Relaxed surfaces of La12NiSe5Bi6 (C2/m)

Miller indices refer to the conventional cell with roughly a = 7.8 Å, b = 13.6 Å, c = 15.5 Å, beta = 109.6°. A slab's termination, or an adsorbate's site, needn't be the most stable one. Unless it was free, the lattice is the bulk crystal's, which may come from another functional.

A (132) slab with N added as an adsorbate (24 Bi, 48 La, 1 N, 4 Ni and 20 Se atoms), relaxed in RPBE with the first 71 atoms held:
97
Lattice="13.6851 0 0 4.5622 18.1917 0 0 0 25.6628" pbc="T T F"
Bi 5.69 12.508 6.53
Bi 10.276 12.507 6.534
Bi 14.825 12.502 6.519
Bi 1.128 3.388 6.56
Bi 5.716 3.387 6.56
Bi 10.265 3.398 6.599
Se 5.707 7.984 6.721
Se 10.259 7.984 6.732
Se 14.827 7.975 6.716
La 7.989 5.77 6.826
La 12.542 5.774 6.829
La 7.983 14.869 6.833
La 12.555 14.887 6.847
La 17.094 14.887 6.848
Se 5.697 17.061 6.776
Se 10.268 17.062 6.776
La 3.421 5.767 6.856
La 8.005 1.059 6.993
La 12.527 1.062 6.993
La 3.412 10.167 7.013
La 7.983 10.172 7.005
La 12.553 10.165 7.011
Ni 14.824 17.153 7.113
La 3.421 1.095 7.384
La 14.826 17.157 9.77
La 5.694 8.1 9.896
La 10.27 8.088 9.913
La 14.829 8.105 9.893
La 5.747 17.191 9.92
La 10.22 17.191 9.921
Ni 3.422 1.145 10.035
Se 7.979 1.161 10.002
Se 12.548 1.161 10.001
La 1.193 3.296 10.005
La 5.65 3.298 10.005
Bi 3.42 5.73 10.027
Bi 7.959 5.698 9.984
Bi 12.572 5.696 9.987
Se 7.988 10.236 9.995
Se 3.419 10.26 10.012
Se 12.543 10.251 10.003
La 5.706 12.397 10.02
La 10.262 12.398 10.022
La 14.824 12.407 10.011
Bi 7.984 14.762 9.993
Bi 12.519 14.783 10.011
Bi 17.132 14.783 10.012
La 10.265 3.337 10.238
La 3.421 1.239 12.925
Ni 10.263 3.431 13.128
La 7.986 10.371 13.141
La 12.542 10.372 13.143
Bi 14.828 17.039 13.136
La 8.036 1.279 13.158
La 12.492 1.281 13.158
Se 1.137 3.415 13.162
Se 5.706 3.415 13.161
La 8.028 5.577 13.242
La 12.501 5.577 13.243
Bi 5.729 7.985 13.152
Bi 10.264 8.007 13.17
Bi 14.801 7.985 13.151
La 3.424 10.361 13.151
Se 5.705 12.517 13.16
Se 10.26 12.533 13.168
Se 14.829 12.509 13.151
La 7.978 14.68 13.25
Bi 5.676 17.072 13.176
Bi 10.289 17.07 13.178
La 12.554 14.669 13.267
La 17.104 14.664 13.27
La 3.362 5.63 13.547
La 10.276 3.448 15.799
N 2.311 5.644 15.855
La 5.783 3.538 16.241
La 1.186 3.652 16.201
La 5.704 12.584 16.161
La 10.304 12.603 16.162
La 14.854 12.568 16.159
La 14.916 7.653 16.316
La 10.292 7.933 16.345
La 5.719 17.014 16.338
La 10.269 17.006 16.339
La 14.858 16.973 16.312
Ni 4.084 5.646 16.372
Se 8.142 5.703 16.353
Se 12.445 5.69 16.412
La 5.796 7.839 16.384
Se 7.995 14.792 16.426
Se 12.559 14.78 16.438
Se 17.132 14.77 16.441
Bi 3.443 1.211 16.529
Bi 8.032 1.137 16.626
Bi 12.56 1.148 16.592
Bi 3.443 10.223 16.629
Bi 8.025 10.304 16.636
Bi 12.584 10.273 16.609

A (132) slab (24 Bi, 48 La, 4 Ni and 20 Se atoms), relaxed in RPBE with the first 71 atoms held:
96
Lattice="13.6851 0 0 4.5622 18.1917 0 0 0 25.6628" pbc="T T F"
Bi 5.69 12.508 6.53
Bi 10.276 12.507 6.534
Bi 14.825 12.502 6.519
Bi 1.128 3.388 6.56
Bi 5.716 3.387 6.56
Bi 10.265 3.398 6.599
Se 5.707 7.984 6.721
Se 10.259 7.984 6.732
Se 14.827 7.975 6.716
La 7.989 5.77 6.826
La 12.542 5.774 6.829
La 7.983 14.869 6.833
La 12.555 14.887 6.847
La 17.094 14.887 6.848
Se 5.697 17.061 6.776
Se 10.268 17.062 6.776
La 3.421 5.767 6.856
La 8.005 1.059 6.993
La 12.527 1.062 6.993
La 3.412 10.167 7.013
La 7.983 10.172 7.005
La 12.553 10.165 7.011
Ni 14.824 17.153 7.113
La 3.421 1.095 7.384
La 14.826 17.157 9.77
La 5.694 8.1 9.896
La 10.27 8.088 9.913
La 14.829 8.105 9.893
La 5.747 17.191 9.92
La 10.22 17.191 9.921
Ni 3.422 1.145 10.035
Se 7.979 1.161 10.002
Se 12.548 1.161 10.001
La 1.193 3.296 10.005
La 5.65 3.298 10.005
Bi 3.42 5.73 10.027
Bi 7.959 5.698 9.984
Bi 12.572 5.696 9.987
Se 7.988 10.236 9.995
Se 3.419 10.26 10.012
Se 12.543 10.251 10.003
La 5.706 12.397 10.02
La 10.262 12.398 10.022
La 14.824 12.407 10.011
Bi 7.984 14.762 9.993
Bi 12.519 14.783 10.011
Bi 17.132 14.783 10.012
La 10.265 3.337 10.238
La 3.421 1.239 12.925
Ni 10.263 3.431 13.128
La 7.986 10.371 13.141
La 12.542 10.372 13.143
Bi 14.828 17.039 13.136
La 8.036 1.279 13.158
La 12.492 1.281 13.158
Se 1.137 3.415 13.162
Se 5.706 3.415 13.161
La 8.028 5.577 13.242
La 12.501 5.577 13.243
Bi 5.729 7.985 13.152
Bi 10.264 8.007 13.17
Bi 14.801 7.985 13.151
La 3.424 10.361 13.151
Se 5.705 12.517 13.16
Se 10.26 12.533 13.168
Se 14.829 12.509 13.151
La 7.978 14.68 13.25
Bi 5.676 17.072 13.176
Bi 10.289 17.07 13.178
La 12.554 14.669 13.267
La 17.104 14.664 13.27
La 3.421 5.612 13.393
La 10.263 3.482 15.778
Ni 3.422 5.62 16.058
La 1.158 3.514 16.171
La 5.68 3.517 16.17
La 5.694 12.603 16.151
La 10.263 12.598 16.159
La 14.835 12.601 16.152
La 5.691 7.88 16.317
La 10.266 7.898 16.331
La 14.837 7.879 16.316
La 5.706 16.998 16.335
La 10.258 17.002 16.337
La 14.826 17.004 16.307
Se 7.978 5.708 16.385
Se 12.548 5.708 16.384
Se 7.987 14.785 16.43
Se 12.541 14.783 16.441
Se 17.105 14.794 16.447
Bi 3.42 1.18 16.566
Bi 7.969 1.191 16.602
Bi 12.557 1.19 16.601
Bi 3.421 10.267 16.64
Bi 7.971 10.261 16.628
Bi 12.557 10.262 16.633
